Relaxed crystal structures

YBrF2 (R-3m), relaxed in r2SCAN+rVV10:
{"group": "R-3m", "cell": {"a": 3.93, "c": 31.275}, "sites": [["Y", "6c", 0, 0, 0.1132], ["Br", "6c", 0, 0, 0.2827], ["F", "6c", 0, 0, 0.1853], ["F", "6c", 0, 0, 0.4513]]}

YOBr (R-3m), relaxed in r2SCAN+rVV10:
{"group": "R-3m", "cell": {"a": 3.817, "c": 29.593}, "sites": [["Y", "6c", 0, 0, 0.1188], ["O", "6c", 0, 0, 0.1954], ["Br", "6c", 0, 0, 0.3872]]}

YOBr (R-3m), relaxed in r2SCAN+D4:
{"group": "R-3m", "cell": {"a": 3.823, "c": 29.878}, "sites": [["Y", "6c", 0, 0, 0.1193], ["O", "6c", 0, 0, 0.1951], ["Br", "6c", 0, 0, 0.3883]]}

Y2O2IBr (P4mm), relaxed in r2SCAN+rVV10:
{"group": "P4mm", "cell": {"a": 3.878, "c": 8.73}, "sites": [["Y", "1a", 0, 0, 0.1285], ["Y", "1b", 0.5, 0.5, 0.8753], ["O", "2c", 0.5, 0, 0.0014], ["Br", "1b", 0.5, 0.5, 0.3143], ["I", "1a", 0, 0, 0.6575]]}

Y2O2IBr (R3m), relaxed in r2SCAN+rVV10:
{"group": "R3m", "cell": {"a": 3.862, "c": 30.766}, "sites": [["Y", "3a", 0, 0, 0.121], ["Y", "3a", 0, 0, 0.8789], ["O", "3a", 0, 0, 0.1942], ["O", "3a", 0, 0, 0.8056], ["Br", "3a", 0, 0, 0.3924], ["I", "3a", 0, 0, 0.6165]]}

Y2MgCBr4 (P-3m1), relaxed in rev-vdW-DF2:
{"group": "P-3m1", "cell": {"a": 3.767, "c": 16.034}, "sites": [["Y", "2d", "1/3", "2/3", 0.0828], ["Br", "2d", "1/3", "2/3", 0.7977], ["Br", "2d", "1/3", "2/3", 0.4041], ["C", "1a", 0, 0, 0], ["Mg", "1b", 0, 0, 0.5]]}

Y2MgCBr4 (P-3m1), relaxed in r2SCAN+rVV10:
{"group": "P-3m1", "cell": {"a": 3.769, "c": 16.018}, "sites": [["Y", "2d", "1/3", "2/3", 0.083], ["Br", "2d", "1/3", "2/3", 0.7977], ["Br", "2d", "1/3", "2/3", 0.4051], ["C", "1a", 0, 0, 0], ["Mg", "1b", 0, 0, 0.5]]}

CaY2CBr4 (P-3m1), relaxed in r2SCAN:
{"group": "P-3m1", "cell": {"a": 3.869, "c": 16.838}, "sites": [["Y", "2d", "1/3", "2/3", 0.0783], ["Br", "2d", "1/3", "2/3", 0.81], ["Br", "2d", "1/3", "2/3", 0.3969], ["C", "1a", 0, 0, 0], ["Ca", "1b", 0, 0, 0.5]]}

Y2MgCBr4 (R-3m), relaxed in r2SCAN+rVV10:
{"group": "R-3m", "cell": {"a": 3.769, "c": 47.962}, "sites": [["Y", "6c", 0, 0, 0.361], ["Br", "6c", 0, 0, 0.2658], ["Br", "6c", 0, 0, 0.135], ["C", "3a", 0, 0, 0], ["Mg", "3b", 0, 0, 0.5]]}

Y2MgCBr4 (R-3m), relaxed in r2SCAN+rVV10:
{"group": "R-3m", "cell": {"a": 3.77, "c": 95.93}, "sites": [["Y", "6c", 0, 0, 0.0366], ["Y", "6c", 0, 0, 0.3976], ["C", "6c", 0, 0, 0.7171], ["Mg", "6c", 0, 0, 0.4671], ["Br", "6c", 0, 0, 0.35], ["Br", "6c", 0, 0, 0.0842], ["Br", "6c", 0, 0, 0.7846], ["Br", "6c", 0, 0, 0.1496]]}
